Relaxed structures: ZnCdGa4O8

In ZnCdGa4O8, a fraction x of the Ga atoms was replaced by Al. Every composition used one cell of 14 atoms with 4 of these sites, and the atoms and the lattice relaxed.

ZnCdGa4O8 (C2/m), relaxed in r2SCAN+D3(BJ):
{"group": "C2/m", "cell": {"a": 10.224, "b": 6.029, "c": 5.882, "beta": 124.06}, "sites": [["Cd", "2c", 0, 0, 0.5], ["Ga", "4e", 0.25, 0.25, 0], ["Ga", "4i", 0.1124, 0.5, 0.3579], ["O", "4i", 0.2394, 0.5, 0.2177], ["O", "4i", 0.2457, 0.5, 0.7535], ["O", "8j", 0.0193, 0.2539, 0.7842], ["Zn", "2a", 0, 0, 0]]}

ZnCdAlGa3O8 (P-1), relaxed in PBEsol:
{"group": "P-1", "cell": {"a": 5.854, "b": 5.9, "c": 5.939, "alpha": 60.94, "beta": 61.46, "gamma": 61.12}, "sites": [["Al", "1g", 0, 0.5, 0.5], ["Cd", "1e", 0.5, 0.5, 0], ["Ga", "1a", 0, 0, 0], ["Ga", "2i", 0.3574, 0.887, 0.3893], ["O", "2i", 0.2118, 0.2691, 0.2811], ["O", "2i", 0.2131, 0.7727, 0.7676], ["O", "2i", 0.2146, 0.7518, 0.2691], ["O", "2i", 0.2431, 0.252, 0.7387], ["Zn", "1c", 0, 0.5, 0]]}

ZnCdAlGa3O8 (P-1), relaxed in r2SCAN:
{"group": "P-1", "cell": {"a": 5.854, "b": 5.889, "c": 5.93, "alpha": 60.95, "beta": 61.49, "gamma": 61.15}, "sites": [["Al", "1g", 0, 0.5, 0.5], ["Cd", "1e", 0.5, 0.5, 0], ["Ga", "1a", 0, 0, 0], ["Ga", "2i", 0.3569, 0.8869, 0.3893], ["O", "2i", 0.2114, 0.2689, 0.282], ["O", "2i", 0.2131, 0.7738, 0.767], ["O", "2i", 0.2139, 0.7523, 0.2692], ["O", "2i", 0.2443, 0.2513, 0.7387], ["Zn", "1c", 0, 0.5, 0]]}

ZnCdAlGa3O8 (P-1), relaxed in r2SCAN+D3(BJ):
{"group": "P-1", "cell": {"a": 5.835, "b": 5.873, "c": 5.914, "alpha": 60.94, "beta": 61.53, "gamma": 61.18}, "sites": [["Al", "1g", 0, 0.5, 0.5], ["Cd", "1e", 0.5, 0.5, 0], ["Ga", "1a", 0, 0, 0], ["Ga", "2i", 0.3573, 0.8868, 0.389], ["O", "2i", 0.2114, 0.2687, 0.2822], ["O", "2i", 0.213, 0.774, 0.7667], ["O", "2i", 0.214, 0.7522, 0.2692], ["O", "2i", 0.2442, 0.2515, 0.739], ["Zn", "1c", 0, 0.5, 0]]}

ZnCdAl2Ga2O8 (C2/m), relaxed in HSE06:
{"group": "C2/m", "cell": {"a": 10.118, "b": 5.983, "c": 5.827, "beta": 124.27}, "sites": [["Al", "4i", 0.1124, 0.5, 0.3569], ["Cd", "2c", 0, 0, 0.5], ["Ga", "4e", 0.25, 0.25, 0], ["O", "4i", 0.2364, 0.5, 0.2216], ["O", "4i", 0.2423, 0.5, 0.7438], ["O", "8j", 0.0157, 0.2608, 0.7788], ["Zn", "2a", 0, 0, 0]]}

ZnCdAl2Ga2O8 (C2/m), relaxed in PBEsol:
{"group": "C2/m", "cell": {"a": 10.137, "b": 5.992, "c": 5.829, "beta": 124.22}, "sites": [["Al", "4i", 0.1127, 0.5, 0.3578], ["Cd", "2c", 0, 0, 0.5], ["Ga", "4e", 0.25, 0.25, 0], ["O", "4i", 0.2367, 0.5, 0.2219], ["O", "4i", 0.243, 0.5, 0.7451], ["O", "8j", 0.0154, 0.2602, 0.7793], ["Zn", "2a", 0, 0, 0]]}

ZnCdAl2Ga2O8 (C2/m), relaxed in r2SCAN:
{"group": "C2/m", "cell": {"a": 10.12, "b": 5.984, "c": 5.827, "beta": 124.22}, "sites": [["Al", "4i", 0.1127, 0.5, 0.3573], ["Cd", "2c", 0, 0, 0.5], ["Ga", "4e", 0.25, 0.25, 0], ["O", "4i", 0.2363, 0.5, 0.2213], ["O", "4i", 0.2427, 0.5, 0.744], ["O", "8j", 0.0155, 0.261, 0.7792], ["Zn", "2a", 0, 0, 0]]}

ZnCdAl2Ga2O8 (C2/m), relaxed in r2SCAN+D3(BJ):
{"group": "C2/m", "cell": {"a": 10.092, "b": 5.968, "c": 5.809, "beta": 124.19}, "sites": [["Al", "4i", 0.1129, 0.5, 0.3577], ["Cd", "2c", 0, 0, 0.5], ["Ga", "4e", 0.25, 0.25, 0], ["O", "4i", 0.2363, 0.5, 0.2214], ["O", "4i", 0.2428, 0.5, 0.7441], ["O", "8j", 0.0154, 0.2611, 0.7792], ["Zn", "2a", 0, 0, 0]]}

ZnCdAl2Ga2O8 (C2/m), relaxed in HISS:
{"group": "C2/m", "cell": {"a": 10.064, "b": 5.948, "c": 5.8, "beta": 124.24}, "sites": [["Al", "4i", 0.1125, 0.5, 0.3567], ["Cd", "2c", 0, 0, 0.5], ["Ga", "4e", 0.25, 0.25, 0], ["O", "4i", 0.2366, 0.5, 0.2211], ["O", "4i", 0.2423, 0.5, 0.744], ["O", "8j", 0.016, 0.2607, 0.7791], ["Zn", "2a", 0, 0, 0]]}

ZnCdAl3GaO8 (P-1), relaxed in HSE06:
{"group": "P-1", "cell": {"a": 5.782, "b": 5.812, "c": 5.859, "alpha": 61.13, "beta": 61.3, "gamma": 61.05}, "sites": [["Al", "1a", 0, 0, 0], ["Al", "2i", 0.356, 0.3866, 0.8898], ["Cd", "1f", 0.5, 0, 0.5], ["Ga", "1g", 0, 0.5, 0.5], ["O", "2i", 0.2168, 0.7581, 0.7849], ["O", "2i", 0.2178, 0.2555, 0.772], ["O", "2i", 0.2187, 0.2768, 0.2565], ["O", "2i", 0.2539, 0.7479, 0.2359], ["Zn", "1b", 0, 0, 0.5]]}

ZnCdAl3GaO8 (P-1), relaxed in PBEsol:
{"group": "P-1", "cell": {"a": 5.783, "b": 5.825, "c": 5.869, "alpha": 61.11, "beta": 61.38, "gamma": 61.08}, "sites": [["Al", "1a", 0, 0, 0], ["Al", "2i", 0.3572, 0.3864, 0.889], ["Cd", "1f", 0.5, 0, 0.5], ["Ga", "1g", 0, 0.5, 0.5], ["O", "2i", 0.2166, 0.7582, 0.7844], ["O", "2i", 0.2179, 0.2762, 0.2567], ["O", "2i", 0.2181, 0.2548, 0.7722], ["O", "2i", 0.2526, 0.749, 0.236], ["Zn", "1b", 0, 0, 0.5]]}

ZnCdAl3GaO8 (P-1), relaxed in r2SCAN:
{"group": "P-1", "cell": {"a": 5.782, "b": 5.813, "c": 5.861, "alpha": 61.15, "beta": 61.38, "gamma": 61.09}, "sites": [["Al", "1a", 0, 0, 0], ["Al", "2i", 0.3565, 0.3864, 0.8891], ["Cd", "1f", 0.5, 0, 0.5], ["Ga", "1g", 0, 0.5, 0.5], ["O", "2i", 0.2165, 0.7578, 0.7849], ["O", "2i", 0.2175, 0.2553, 0.7722], ["O", "2i", 0.2183, 0.2769, 0.2559], ["O", "2i", 0.2537, 0.7483, 0.2362], ["Zn", "1b", 0, 0, 0.5]]}

ZnCdAl3GaO8 (P-1), relaxed in r2SCAN+D3(BJ):
{"group": "P-1", "cell": {"a": 5.763, "b": 5.797, "c": 5.844, "alpha": 61.14, "beta": 61.41, "gamma": 61.11}, "sites": [["Al", "1a", 0, 0, 0], ["Al", "2i", 0.3569, 0.3862, 0.8889], ["Cd", "1f", 0.5, 0, 0.5], ["Ga", "1g", 0, 0.5, 0.5], ["O", "2i", 0.2165, 0.7577, 0.785], ["O", "2i", 0.2176, 0.2552, 0.7722], ["O", "2i", 0.2183, 0.277, 0.2556], ["O", "2i", 0.2536, 0.7485, 0.2363], ["Zn", "1b", 0, 0, 0.5]]}

ZnCdAl4O8 (C2/m), relaxed in HSE06:
{"group": "C2/m", "cell": {"a": 9.983, "b": 5.877, "c": 5.74, "beta": 123.8}, "sites": [["Al", "4e", 0.25, 0.25, 0], ["Al", "4i", 0.1112, 0.5, 0.3549], ["Cd", "2c", 0, 0, 0.5], ["O", "4i", 0.2363, 0.5, 0.2143], ["O", "4i", 0.2417, 0.5, 0.7481], ["O", "8j", 0.0227, 0.2628, 0.7859], ["Zn", "2a", 0, 0, 0]]}

ZnCdAl4O8 (C2/m), relaxed in PBEsol:
{"group": "C2/m", "cell": {"a": 10.008, "b": 5.888, "c": 5.739, "beta": 123.7}, "sites": [["Al", "4e", 0.25, 0.25, 0], ["Al", "4i", 0.1119, 0.5, 0.3564], ["Cd", "2c", 0, 0, 0.5], ["O", "4i", 0.2366, 0.5, 0.2145], ["O", "4i", 0.2422, 0.5, 0.7495], ["O", "8j", 0.0225, 0.2627, 0.7864], ["Zn", "2a", 0, 0, 0]]}

ZnCdAl4O8 (C2/m), relaxed in r2SCAN:
{"group": "C2/m", "cell": {"a": 9.986, "b": 5.882, "c": 5.739, "beta": 123.71}, "sites": [["Al", "4e", 0.25, 0.25, 0], ["Al", "4i", 0.1117, 0.5, 0.3555], ["Cd", "2c", 0, 0, 0.5], ["O", "4i", 0.2363, 0.5, 0.2139], ["O", "4i", 0.2421, 0.5, 0.7484], ["O", "8j", 0.0225, 0.2631, 0.7862], ["Zn", "2a", 0, 0, 0]]}

ZnCdAl4O8 (C2/m), relaxed in r2SCAN+D3(BJ):
{"group": "C2/m", "cell": {"a": 9.958, "b": 5.865, "c": 5.72, "beta": 123.67}, "sites": [["Al", "4e", 0.25, 0.25, 0], ["Al", "4i", 0.1119, 0.5, 0.3559], ["Cd", "2c", 0, 0, 0.5], ["O", "4i", 0.2364, 0.5, 0.214], ["O", "4i", 0.2423, 0.5, 0.7485], ["O", "8j", 0.0225, 0.2633, 0.7862], ["Zn", "2a", 0, 0, 0]]}

ZnCdAl4O8 (C2/m), relaxed in HISS:
{"group": "C2/m", "cell": {"a": 9.939, "b": 5.85, "c": 5.72, "beta": 123.82}, "sites": [["Al", "4e", 0.25, 0.25, 0], ["Al", "4i", 0.1113, 0.5, 0.3547], ["Cd", "2c", 0, 0, 0.5], ["O", "4i", 0.2365, 0.5, 0.2143], ["O", "4i", 0.2417, 0.5, 0.7479], ["O", "8j", 0.0225, 0.2624, 0.7857], ["Zn", "2a", 0, 0, 0]]}
